Relaxed crystal structures

ZnRu2O5 (P63/mmc), relaxed in r2SCAN:
{"group": "P6_3/mmc", "cell": {"a": 3.129, "c": 22.375}, "sites": [["Zn", "2b", 0, 0, 0.25], ["Ru", "4f", "1/3", "2/3", 0.5957], ["O", "2c", "1/3", "2/3", 0.25], ["O", "4e", 0, 0, 0.1373], ["O", "4f", "1/3", "2/3", 0.0564]]}

ZnRu2O5 (C2/c), relaxed in r2SCAN:
{"group": "C2/c", "cell": {"a": 9.655, "b": 5.207, "c": 7.33, "beta": 110.29}, "sites": [["Zn", "4a", 0, 0, 0], ["Ru", "8f", 0.1206, 0.4964, 0.2141], ["O", "4e", 0, 0.8008, 0.25], ["O", "8f", 0.0888, 0.6509, 0.9516], ["O", "8f", 0.1985, 0.1713, 0.1667]]}

ZnRu2O5 (Cc), relaxed in r2SCAN:
{"group": "Cc", "cell": {"a": 14.221, "b": 5.098, "c": 5.367, "beta": 123.07}, "sites": [["Zn", "4a", 0.808, 0.757, 0.06], ["Ru", "4a", -0.0198, 0.739, -0.1256], ["Ru", "4a", 0.1599, 0.7614, 0.8802], ["O", "4a", 0.0153, 0.0722, 0.1066], ["O", "4a", 0.8193, 0.123, 0.148], ["O", "4a", 0.6273, 0.076, 0.1523], ["O", "4a", 0.2132, 0.0637, 0.1498], ["O", "4a", 0.433, 0.0655, 0.1153]]}

ZnRu2O5 (Pmn21), relaxed in r2SCAN:
{"group": "Pmn2_1", "cell": {"a": 3.125, "b": 24.153, "c": 4.569}, "sites": [["Ru", "2a", 0, 0.9541, 0.0104], ["Ru", "2a", 0, 0.1376, 0.0098], ["Ru", "2a", 0, 0.7706, 0.0131], ["Ru", "2a", 0, 0.3211, 0], ["Zn", "2a", 0, 0.5972, -0.0234], ["Zn", "2a", 0, 0.4629, -0.0248], ["O", "2a", 0, 0.0095, 0.3168], ["O", "2a", 0, 0.082, 0.7041], ["O", "2a", 0, 0.827, 0.3131], ["O", "2a", 0, 0.8985, 0.7045], ["O", "2a", 0, 0.1943, 0.3134], ["O", "2a", 0, 0.2626, 0.7201], ["O", "2a", 0, 0.648, 0.2947], ["O", "2a", 0, 0.7104, 0.7217], ["O", "2a", 0, 0.3954, 0.2282], ["O", "2a", 0, 0.5298, 0.2196]]}

ZnRu2O5 (Pmn21), relaxed in r2SCAN:
{"group": "Pmn2_1", "cell": {"a": 3.124, "b": 60.693, "c": 4.543}, "sites": [["Ru", "2a", 0, 0.9818, 0.01], ["Ru", "2a", 0, 0.0546, 0.0106], ["Ru", "2a", 0, 0.9088, 0.0108], ["Ru", "2a", 0, 0.1278, 0.0107], ["Ru", "2a", 0, 0.8356, 0.0108], ["Ru", "2a", 0, 0.2011, 0.0105], ["Ru", "2a", 0, 0.7622, 0.011], ["Ru", "2a", 0, 0.2745, 0.0104], ["Ru", "2a", 0, 0.6889, 0.0137], ["Ru", "2a", 0, 0.3478, 0], ["Zn", "2a", 0, 0.6198, 0.9746], ["Zn", "2a", 0, 0.4051, 0.9761], ["Zn", "2a", 0, 0.5666, 0.9743], ["Zn", "2a", 0, 0.4594, 0.9764], ["Zn", "2a", 0, 0.5132, 0.9757], ["O", "2a", 0, 0.0038, 0.3189], ["O", "2a", 0, 0.0326, 0.7019], ["O", "2a", 0, 0.9309, 0.3183], ["O", "2a", 0, 0.9599, 0.7017], ["O", "2a", 0, 0.0766, 0.3187], ["O", "2a", 0, 0.1057, 0.7038], ["O", "2a", 0, 0.8577, 0.3177], ["O", "2a", 0, 0.8868, 0.7036], ["O", "2a", 0, 0.1499, 0.3175], ["O", "2a", 0, 0.179, 0.7036], ["O", "2a", 0, 0.7844, 0.3172], ["O", "2a", 0, 0.8134, 0.7036], ["O", "2a", 0, 0.2233, 0.3173], ["O", "2a", 0, 0.2521, 0.7057], ["O", "2a", 0, 0.7115, 0.3122], ["O", "2a", 0, 0.7399, 0.7059], ["O", "2a", 0, 0.2972, 0.3126], ["O", "2a", 0, 0.3243, 0.7221], ["O", "2a", 0, 0.6402, 0.2923], ["O", "2a", 0, 0.6647, 0.7231], ["O", "2a", 0, 0.3778, 0.2246], ["O", "2a", 0, 0.5931, 0.2184], ["O", "2a", 0, 0.4323, 0.214], ["O", "2a", 0, 0.54, 0.216], ["O", "2a", 0, 0.4863, 0.2151]]}

ZnRu2O5 (Cmcm), relaxed in r2SCAN:
{"group": "Cmcm", "cell": {"a": 3.963, "b": 9.699, "c": 9.94}, "sites": [["Zn", "4c", 0, 0.1984, 0.25], ["Ru", "8f", 0, 0.1425, 0.5603], ["O", "4c", 0, 0.7779, 0.25], ["O", "8f", 0, 0.0515, 0.1116], ["O", "8f", 0, 0.3173, 0.0534]]}

ZnRu2O5 (Imm2), relaxed in r2SCAN:
{"group": "Imm2", "cell": {"a": 3.116, "b": 11.721, "c": 4.68}, "sites": [["Zn", "2b", 0, 0.5, 0.945], ["Ru", "4d", 0, 0.158, -0.0243], ["O", "2a", 0, 0, 0.1946], ["O", "4d", 0, 0.3912, 0.2579], ["O", "4d", 0, 0.2915, 0.7176]]}

ZnRu2O5 (Cc), relaxed in r2SCAN:
{"group": "Cc", "cell": {"a": 9.937, "b": 5.233, "c": 6.991, "beta": 109.42}, "sites": [["Ru", "4a", 0, 0.0083, 0], ["Ru", "4a", 0.1183, 0.4985, 0.2238], ["Zn", "4a", 0.8451, 0.5265, 0.79], ["O", "4a", 0.0092, 0.8118, 0.2513], ["O", "4a", 0.0978, 0.6842, 0.9669], ["O", "4a", 0.9242, 0.3545, 0.0653], ["O", "4a", 0.1802, 0.1646, 0.1428], ["O", "4a", 0.8082, 0.8906, 0.8582]]}

ZnRu2O5 (Pmn21), relaxed in r2SCAN:
{"group": "Pmn2_1", "cell": {"a": 3.125, "b": 36.346, "c": 4.556}, "sites": [["Zn", "2a", 0, 0.021, 0.0011], ["Zn", "2a", 0, 0.11, 0.0003], ["Zn", "2a", 0, 0.9312, 0.0003], ["Ru", "2a", 0, 0.2251, 0.9618], ["Ru", "2a", 0, 0.3473, 0.9645], ["Ru", "2a", 0, 0.4695, 0.9645], ["Ru", "2a", 0, 0.5916, 0.9648], ["Ru", "2a", 0, 0.7138, 0.9651], ["Ru", "2a", 0, 0.836, 0.9754], ["O", "2a", 0, 0.0653, 0.7572], ["O", "2a", 0, 0.1438, 0.6824], ["O", "2a", 0, 0.1848, 0.2527], ["O", "2a", 0, 0.2627, 0.6626], ["O", "2a", 0, 0.3102, 0.2701], ["O", "2a", 0, 0.3842, 0.6578], ["O", "2a", 0, 0.4326, 0.2721], ["O", "2a", 0, 0.5063, 0.657], ["O", "2a", 0, 0.5548, 0.272], ["O", "2a", 0, 0.6285, 0.6578], ["O", "2a", 0, 0.6767, 0.2704], ["O", "2a", 0, 0.7516, 0.6623], ["O", "2a", 0, 0.7969, 0.254], ["O", "2a", 0, 0.8858, 0.7499], ["O", "2a", 0, 0.9763, 0.7604]]}
